Relaxed structures: Cmcm YGe(010) on Pnnm CrB4(001)

6 cells of YGe(010) on 4 of CrB4(001), with [20-1] along [100]; the film is strained by +2.1% and −0.6% in the plane and −0.1% along its normal. The learned potential PET-MAD placed the film on the substrate, for up to three pairs of terminations. DFT then relaxed up to 6 Å on each side of the interface, with the rest of the substrate held and the rest of the film rigid, and the same atoms of each slab alone.

The interface (112 B, 28 Cr, 36 Ge and 36 Y atoms), relaxed in r2SCAN+rVV10:
212
Lattice="-9.4122 0 0 -4.7061 -10.9032 0 0 0 38.4" pbc="T T F"
B -8.412 -7.199 7.049
B -3.705 -7.199 7.049
B -8.412 -1.748 7.049
B -3.705 -1.748 7.049
B -10.406 -9.154 7.053
B -5.7 -9.154 7.053
B -8.76 -8.816 7.128
B -4.054 -8.816 7.128
B -10.063 -7.536 7.13
B -5.357 -7.536 7.13
Cr -9.411 -5.451 7.075
Cr -4.705 -5.451 7.075
B -10.406 -3.703 7.053
B -5.7 -3.703 7.053
B -8.76 -3.365 7.128
B -4.054 -3.365 7.128
B -10.063 -2.084 7.13
B -5.357 -2.084 7.13
Cr -9.411 0 7.075
Cr -4.704 0 7.075
B -11.036 -10.193 8.294
B -6.33 -10.193 8.294
B -12.835 -9.922 8.328
B -8.129 -9.922 8.328
B -10.694 -6.432 8.328
B -5.988 -6.432 8.328
B -7.791 -6.163 8.3
B -3.084 -6.163 8.3
B -11.036 -4.741 8.294
B -6.33 -4.741 8.294
B -8.129 -4.471 8.328
B -3.423 -4.471 8.328
B -5.988 -0.98 8.328
B -1.282 -0.98 8.328
B -7.791 -0.712 8.3
B -3.085 -0.712 8.3
Cr -11.764 -8.178 8.382
Cr -7.057 -8.178 8.382
Cr -7.057 -2.726 8.382
Cr -2.351 -2.726 8.382
B -10.49 -9.168 9.774
B -5.784 -9.168 9.774
B -8.656 -8.882 9.773
B -3.95 -8.882 9.773
B -10.168 -7.473 9.774
B -5.462 -7.473 9.774
B -8.333 -7.186 9.774
B -3.627 -7.186 9.774
Cr -9.411 -5.451 9.788
Cr -4.705 -5.451 9.788
B -10.49 -3.717 9.774
B -5.784 -3.717 9.774
B -8.656 -3.43 9.773
B -3.95 -3.43 9.773
B -10.168 -2.021 9.774
B -5.462 -2.021 9.774
B -8.333 -1.734 9.774
B -3.627 -1.734 9.774
Cr -9.411 0.001 9.788
Cr -4.705 0.001 9.788
B -10.997 -10.186 11.181
B -6.291 -10.186 11.181
B -12.826 -9.921 11.181
B -8.12 -9.921 11.181
Cr -11.765 -8.177 11.181
Cr -7.059 -8.177 11.181
B -10.704 -6.434 11.181
B -5.998 -6.434 11.181
B -7.827 -6.169 11.181
B -3.121 -6.169 11.181
B -10.997 -4.734 11.181
B -6.291 -4.734 11.181
B -8.12 -4.47 11.181
B -3.414 -4.47 11.181
Cr -7.059 -2.726 11.181
Cr -2.353 -2.726 11.181
B -5.998 -0.982 11.181
B -1.292 -0.982 11.181
B -7.827 -0.717 11.181
B -3.121 -0.717 11.181
B -10.479 -9.164 12.602
B -5.763 -9.167 12.596
B -8.648 -8.892 12.579
B -3.939 -8.896 12.599
B -10.193 -7.453 12.602
B -5.469 -7.457 12.593
B -8.352 -7.185 12.601
B -3.63 -7.181 12.619
Cr -9.421 -5.45 12.606
Cr -4.701 -5.45 12.599
B -10.486 -3.721 12.614
B -5.762 -3.707 12.6
B -3.921 -3.461 12.612
B -8.647 -3.449 12.608
B -10.172 -2.011 12.611
B -5.486 -1.994 12.598
B -8.343 -1.739 12.61
B -3.65 -1.747 12.601
Cr -9.406 -0.005 12.6
Cr -4.708 -0.001 12.578
B -6.295 -10.185 14.04
B -12.823 -9.944 14.045
B -8.101 -9.912 13.989
Cr -11.773 -8.192 13.995
Cr -7.055 -8.172 13.953
B -6 -6.427 14.036
B -6.31 -4.747 14.044
B -8.127 -4.479 14.05
Cr -7.061 -2.727 14.034
Cr -2.348 -2.716 14.012
B -6.002 -0.97 14.04
B -3.076 -0.674 14.017
B -11.011 -10.192 14.051
B -10.712 -6.435 14.052
B -7.829 -6.176 14.054
B -3.124 -6.167 14.12
B -11.008 -4.743 14.096
B -3.415 -4.468 14.069
B -1.275 -0.977 14.057
B -7.824 -0.722 14.083
B -8.655 -8.85 15.247
B -4.051 -8.813 15.238
B -3.751 -1.752 15.184
Cr -9.387 -10.863 15.334
B -10.355 -9.129 15.326
B -5.37 -7.505 15.277
B -5.673 -3.651 15.251
B -10.086 -2.105 15.347
B -5.766 -9.126 15.398
B -10.106 -7.492 15.361
Cr -9.423 -5.5 15.407
Cr -4.765 -5.422 15.403
B -10.465 -3.724 15.45
B -8.722 -3.415 15.361
B -3.94 -3.395 15.442
B -5.442 -2.009 15.368
B -8.361 -1.774 15.427
Cr -0.026 -0.004 15.402
B -8.298 -7.214 15.468
B -3.615 -7.212 15.527
Ge -7.46 -5.944 17.138
Y -12.096 -9.747 17.327
Ge -11.141 -6.868 17.29
Y -2.437 -1.532 17.338
Ge -5.766 -9.765 17.44
Ge -3.523 -4.303 17.378
Ge -8.913 -1.386 17.508
Ge -5.152 -0.595 17.572
Y -8.634 -8.667 17.74
Y -6.47 -3.188 17.653
Y -4.765 -6.875 17.899
Y -9.917 -4.342 17.953
Y -5.808 -9.434 20.22
Y -11.243 -7.489 20.186
Y -7.434 -5.753 20.208
Y -3.526 -3.925 20.207
Y -8.927 -2.015 20.277
Y -5.069 -0.318 20.299
Ge -12.465 -10.181 20.787
Ge -8.546 -8.499 20.804
Ge -4.648 -6.656 20.84
Ge -6.246 -3.051 20.798
Ge -2.301 -1.235 20.768
Ge -10.14 -4.772 20.869
Ge -7.785 -10.272 22.604
Ge -3.863 -8.455 22.604
Ge -9.354 -6.638 22.604
Ge -5.432 -4.821 22.604
Ge -1.51 -3.003 22.604
Ge -7.001 -1.186 22.604
Y -10.53 -9.364 23.175
Y -6.609 -7.547 23.175
Y -2.687 -5.729 23.175
Y -8.177 -3.912 23.175
Y -4.255 -2.095 23.175
Y -0.334 -0.278 23.175
Y -7.785 -10.273 25.561
Y -3.864 -8.456 25.561
Y -9.354 -6.638 25.561
Y -5.432 -4.821 25.561
Y -1.511 -3.004 25.561
Y -7.001 -1.187 25.561
Ge -10.53 -9.364 26.132
Ge -6.609 -7.547 26.132
Ge -2.687 -5.73 26.132
Ge -8.177 -3.913 26.132
Ge -4.256 -2.095 26.132
Ge -0.334 -0.278 26.132
Ge -5.824 -9.361 27.902
Ge -11.314 -7.544 27.902
Ge -7.392 -5.727 27.902
Ge -3.47 -3.91 27.902
Ge -8.961 -2.093 27.902
Ge -5.039 -0.275 27.902
Y -12.49 -10.273 28.513
Y -8.568 -8.456 28.513
Y -4.647 -6.639 28.513
Y -10.137 -4.822 28.513
Y -6.215 -3.005 28.513
Y -2.294 -1.187 28.513
Y -5.825 -9.359 31.093
Y -11.316 -7.542 31.093
Y -7.394 -5.725 31.093
Y -3.472 -3.908 31.093
Y -8.963 -2.09 31.093
Y -5.041 -0.273 31.093
Ge -12.491 -10.265 31.334
Ge -8.569 -8.448 31.334
Ge -4.647 -6.631 31.334
Ge -10.138 -4.814 31.334
Ge -6.216 -2.996 31.334
Ge -2.294 -1.179 31.334

The strained slab of Cmcm YGe(010) alone (36 Ge and 36 Y atoms), relaxed in r2SCAN+rVV10:
72
Lattice="-9.4122 0 0 -4.7061 -10.9032 0 0 0 28" pbc="T T F"
Ge -5.813 -9.36 7.04
Ge -11.303 -7.543 7.04
Ge -7.381 -5.726 7.04
Ge -3.46 -3.909 7.04
Ge -8.95 -2.091 7.04
Ge -5.028 -0.274 7.04
Y -12.48 -10.271 7.26
Y -8.559 -8.454 7.26
Y -4.637 -6.637 7.26
Y -10.127 -4.819 7.26
Y -6.205 -3.002 7.26
Y -2.284 -1.185 7.26
Y -5.811 -9.368 9.844
Y -11.302 -7.551 9.844
Y -7.38 -5.734 9.844
Y -3.458 -3.916 9.844
Y -8.949 -2.099 9.844
Y -5.027 -0.282 9.844
Ge -12.479 -10.276 10.482
Ge -8.557 -8.458 10.482
Ge -4.635 -6.641 10.482
Ge -10.126 -4.824 10.482
Ge -6.204 -3.007 10.482
Ge -2.282 -1.19 10.482
Ge -7.773 -10.276 12.236
Ge -3.851 -8.459 12.236
Ge -9.342 -6.642 12.236
Ge -5.42 -4.825 12.236
Ge -1.498 -3.008 12.236
Ge -6.988 -1.19 12.236
Y -10.518 -9.368 12.807
Y -6.596 -7.551 12.807
Y -2.675 -5.734 12.807
Y -8.165 -3.916 12.807
Y -4.243 -2.099 12.807
Y -0.322 -0.282 12.807
Y -7.773 -10.277 15.193
Y -3.851 -8.46 15.193
Y -9.342 -6.643 15.193
Y -5.42 -4.825 15.193
Y -1.498 -3.008 15.193
Y -6.989 -1.191 15.193
Ge -10.518 -9.368 15.764
Ge -6.596 -7.551 15.764
Ge -2.675 -5.734 15.764
Ge -8.165 -3.917 15.764
Ge -4.243 -2.099 15.764
Ge -0.322 -0.282 15.764
Ge -5.811 -9.366 17.535
Ge -11.302 -7.548 17.535
Ge -7.38 -5.731 17.535
Ge -3.458 -3.914 17.535
Ge -8.949 -2.097 17.535
Ge -5.027 -0.28 17.535
Y -12.478 -10.277 18.145
Y -8.556 -8.46 18.145
Y -4.634 -6.643 18.145
Y -10.125 -4.826 18.145
Y -6.203 -3.009 18.145
Y -2.281 -1.191 18.145
Y -5.813 -9.363 20.726
Y -11.304 -7.546 20.726
Y -7.382 -5.729 20.726
Y -3.46 -3.912 20.726
Y -8.95 -2.094 20.726
Y -5.029 -0.277 20.726
Ge -12.479 -10.269 20.966
Ge -8.557 -8.452 20.966
Ge -4.635 -6.635 20.966
Ge -10.126 -4.818 20.966
Ge -6.204 -3 20.966
Ge -2.282 -1.183 20.966

The interface (112 B, 28 Cr, 36 Ge and 36 Y atoms), relaxed in r2SCAN+rVV10:
212
Lattice="-9.4122 0 0 -4.7061 -10.9032 0 0 0 38.4" pbc="T T F"
B -10.406 -9.154 7.16
B -5.7 -9.154 7.16
B -8.76 -8.816 7.234
B -4.054 -8.816 7.234
B -10.063 -7.536 7.237
B -5.357 -7.536 7.237
B -8.412 -7.199 7.156
B -3.705 -7.199 7.156
Cr -9.411 -5.451 7.182
Cr -4.705 -5.451 7.182
B -10.406 -3.703 7.16
B -5.7 -3.703 7.16
B -8.76 -3.365 7.234
B -4.054 -3.365 7.234
B -10.063 -2.084 7.237
B -5.357 -2.084 7.237
B -8.412 -1.748 7.156
B -3.705 -1.748 7.156
Cr -9.411 0 7.182
Cr -4.704 0 7.182
B -11.036 -10.193 8.401
B -6.33 -10.193 8.401
B -12.835 -9.922 8.435
B -8.129 -9.922 8.435
B -10.694 -6.432 8.435
B -5.988 -6.432 8.435
B -7.791 -6.163 8.407
B -3.084 -6.163 8.407
B -11.036 -4.741 8.401
B -6.33 -4.741 8.401
B -8.129 -4.471 8.435
B -3.423 -4.471 8.435
B -5.988 -0.98 8.435
B -1.282 -0.98 8.435
B -7.791 -0.712 8.407
B -3.085 -0.712 8.407
Cr -11.764 -8.178 8.489
Cr -7.057 -8.178 8.489
Cr -7.057 -2.726 8.489
Cr -2.351 -2.726 8.489
B -10.49 -9.168 9.881
B -5.784 -9.168 9.881
B -8.656 -8.882 9.88
B -3.95 -8.882 9.88
B -10.168 -7.473 9.881
B -5.462 -7.473 9.881
B -8.333 -7.186 9.881
B -3.627 -7.186 9.881
Cr -9.411 -5.451 9.895
Cr -4.705 -5.451 9.895
B -10.49 -3.717 9.881
B -5.784 -3.717 9.881
B -8.656 -3.43 9.88
B -3.95 -3.43 9.88
B -10.168 -2.021 9.881
B -5.462 -2.021 9.881
B -8.333 -1.734 9.881
B -3.627 -1.734 9.881
Cr -9.411 0.001 9.895
Cr -4.705 0.001 9.895
B -10.997 -10.186 11.288
B -6.291 -10.186 11.288
B -12.826 -9.921 11.288
B -8.12 -9.921 11.288
Cr -11.765 -8.177 11.288
Cr -7.059 -8.177 11.288
B -10.704 -6.434 11.288
B -5.998 -6.434 11.288
B -7.827 -6.169 11.288
B -3.121 -6.169 11.288
B -10.997 -4.734 11.288
B -6.291 -4.734 11.288
B -8.12 -4.47 11.288
B -3.414 -4.47 11.288
Cr -7.059 -2.726 11.288
Cr -2.353 -2.726 11.288
B -5.998 -0.982 11.288
B -1.292 -0.982 11.288
B -7.827 -0.717 11.288
B -3.121 -0.717 11.288
Cr -9.422 -10.901 12.694
B -10.494 -9.165 12.727
B -5.774 -9.175 12.717
B -8.658 -8.896 12.695
B -3.935 -8.899 12.72
B -10.194 -7.452 12.715
B -5.461 -7.466 12.695
B -8.352 -7.19 12.699
B -3.626 -7.189 12.726
Cr -9.415 -5.45 12.691
Cr -4.696 -5.453 12.698
B -10.491 -3.721 12.716
B -5.756 -3.705 12.694
B -3.918 -3.459 12.718
B -8.653 -3.435 12.697
B -10.176 -2.012 12.709
B -5.483 -1.99 12.705
B -8.345 -1.726 12.711
B -3.644 -1.74 12.717
Cr -9.407 -0.001 12.702
B -8.126 -9.937 14.118
Cr -7.06 -8.191 14.071
B -5.994 -6.44 14.115
B -7.788 -6.164 14.109
B -6.308 -4.764 14.099
B -8.105 -4.465 14.101
Cr -7.058 -2.717 14.117
Cr -2.349 -2.726 14.126
B -1.291 -0.982 14.15
B -11.014 -10.177 14.213
B -6.33 -10.198 14.18
B -12.847 -9.93 14.196
Cr -11.772 -8.178 14.151
B -10.704 -6.418 14.18
B -3.112 -6.159 14.224
B -10.996 -4.731 14.207
B -3.398 -4.48 14.19
B -6.021 -0.944 14.16
B -7.845 -0.714 14.202
B -3.096 -0.695 14.162
B -8.714 -8.817 15.307
B -5.686 -3.696 15.32
B -5.39 -2.079 15.334
B -4.085 -8.803 15.437
B -10.062 -7.474 15.441
B -5.424 -7.535 15.36
Cr -9.335 -5.426 15.402
B -8.712 -3.377 15.39
B -4.022 -3.355 15.417
B -10.063 -2.084 15.407
B -3.729 -1.738 15.418
B -10.368 -9.113 15.528
B -8.319 -7.182 15.545
B -3.712 -7.2 15.522
Cr -4.774 -5.449 15.509
Cr -4.695 -0.001 15.522
Cr -0.071 -0.037 15.507
B -5.795 -9.15 15.553
B -10.411 -3.722 15.571
B -8.37 -1.738 15.596
Ge -7.338 -5.986 17.093
Y -12.07 -10.252 17.189
Y -6.59 -3.196 17.544
Y -2.318 -1.713 17.459
Y -8.407 -8.72 17.768
Ge -5.602 -10.048 17.886
Y -4.807 -7.198 17.91
Y -10.276 -5.109 17.933
Ge -3.732 -4.366 18.186
Ge -4.976 -0.539 18.312
Ge -11.277 -7.802 18.544
Ge -9.094 -2.433 18.663
Ge -4.42 -2.468 20.002
Ge -10.615 -9.726 20.125
Ge -2.876 -6.107 20.197
Ge -8.373 -4.27 20.241
Ge -0.49 -0.658 20.162
Ge -6.744 -7.901 20.278
Y -7.85 -10.621 20.678
Y -4.015 -8.892 20.684
Y -5.667 -5.197 20.671
Y -7.131 -1.514 20.677
Y -9.44 -6.982 20.786
Y -1.696 -3.356 20.755
Y -10.676 -9.72 23.117
Y -6.755 -7.903 23.117
Y -2.833 -6.086 23.117
Y -8.323 -4.268 23.117
Y -4.402 -2.451 23.117
Y -0.48 -0.634 23.117
Ge -7.931 -10.629 23.687
Ge -4.009 -8.811 23.687
Ge -9.5 -6.994 23.687
Ge -5.578 -5.177 23.687
Ge -1.656 -3.36 23.687
Ge -7.147 -1.542 23.687
Ge -12.637 -10.628 25.499
Ge -8.715 -8.811 25.499
Ge -4.793 -6.994 25.499
Ge -10.284 -5.176 25.499
Ge -6.362 -3.359 25.499
Ge -2.441 -1.542 25.499
Y -5.97 -9.72 26.07
Y -11.46 -7.902 26.07
Y -7.539 -6.085 26.07
Y -3.617 -4.268 26.07
Y -9.107 -2.451 26.07
Y -5.186 -0.633 26.07
Y -12.637 -10.627 28.448
Y -8.716 -8.809 28.448
Y -4.794 -6.992 28.448
Y -10.284 -5.175 28.448
Y -6.362 -3.358 28.448
Y -2.441 -1.541 28.448
Ge -5.972 -9.716 29.029
Ge -11.463 -7.899 29.029
Ge -7.541 -6.082 29.029
Ge -3.619 -4.264 29.029
Ge -9.11 -2.447 29.029
Ge -5.188 -0.63 29.029
Ge -10.676 -9.714 30.883
Ge -6.755 -7.897 30.883
Ge -2.833 -6.08 30.883
Ge -8.323 -4.263 30.883
Ge -4.402 -2.445 30.883
Ge -0.48 -0.628 30.883
Y -7.932 -10.623 31.304
Y -4.01 -8.806 31.304
Y -9.5 -6.989 31.304
Y -5.579 -5.171 31.304
Y -1.657 -3.354 31.304
Y -7.147 -1.537 31.304

The strained slab of Cmcm YGe(010) alone (36 Ge and 36 Y atoms), relaxed in r2SCAN+rVV10:
72
Lattice="-9.4122 0 0 -4.7061 -10.9032 0 0 0 26.88" pbc="T T F"
Y -8.916 -9.093 6.735
Y -4.995 -7.275 6.735
Y -10.485 -5.458 6.735
Y -6.563 -3.641 6.735
Y -2.642 -1.824 6.735
Y -8.132 -0.007 6.735
Ge -6.171 -10.001 7.132
Ge -11.662 -8.184 7.132
Ge -7.74 -6.367 7.132
Ge -3.818 -4.55 7.132
Ge -9.309 -2.732 7.132
Ge -5.387 -0.915 7.132
Ge -10.877 -10.002 9.011
Ge -6.956 -8.184 9.011
Ge -3.034 -6.367 9.011
Ge -8.524 -4.55 9.011
Ge -4.603 -2.733 9.011
Ge -0.681 -0.915 9.011
Y -4.21 -9.093 9.579
Y -9.701 -7.276 9.579
Y -5.779 -5.459 9.579
Y -1.857 -3.642 9.579
Y -7.348 -1.825 9.579
Y -3.426 -0.007 9.579
Y -10.877 -10.004 11.963
Y -6.955 -8.187 11.963
Y -3.034 -6.37 11.963
Y -8.524 -4.552 11.963
Y -4.602 -2.735 11.963
Y -0.681 -0.918 11.963
Ge -4.21 -9.095 12.533
Ge -9.701 -7.278 12.533
Ge -5.779 -5.461 12.533
Ge -1.857 -3.644 12.533
Ge -7.347 -1.827 12.533
Ge -3.426 -0.009 12.533
Ge -8.916 -9.095 14.345
Ge -4.994 -7.278 14.345
Ge -10.485 -5.46 14.345
Ge -6.563 -3.643 14.345
Ge -2.641 -1.826 14.345
Ge -8.132 -0.009 14.345
Y -6.171 -10.004 14.916
Y -11.661 -8.186 14.916
Y -7.74 -6.369 14.916
Y -3.818 -4.552 14.916
Y -9.308 -2.735 14.916
Y -5.386 -0.917 14.916
Y -8.916 -9.094 17.294
Y -4.995 -7.276 17.294
Y -10.485 -5.459 17.294
Y -6.563 -3.642 17.294
Y -2.642 -1.825 17.294
Y -8.132 -0.007 17.294
Ge -6.173 -10 17.875
Ge -11.664 -8.183 17.875
Ge -7.742 -6.366 17.875
Ge -3.82 -4.548 17.875
Ge -9.311 -2.731 17.875
Ge -5.389 -0.914 17.875
Ge -10.877 -9.998 19.729
Ge -6.955 -8.181 19.729
Ge -3.034 -6.364 19.729
Ge -8.524 -4.547 19.729
Ge -4.602 -2.729 19.729
Ge -0.681 -0.912 19.729
Y -4.211 -9.09 20.15
Y -9.701 -7.273 20.15
Y -5.779 -5.455 20.15
Y -1.858 -3.638 20.15
Y -7.348 -1.821 20.15
Y -3.426 -0.004 20.15
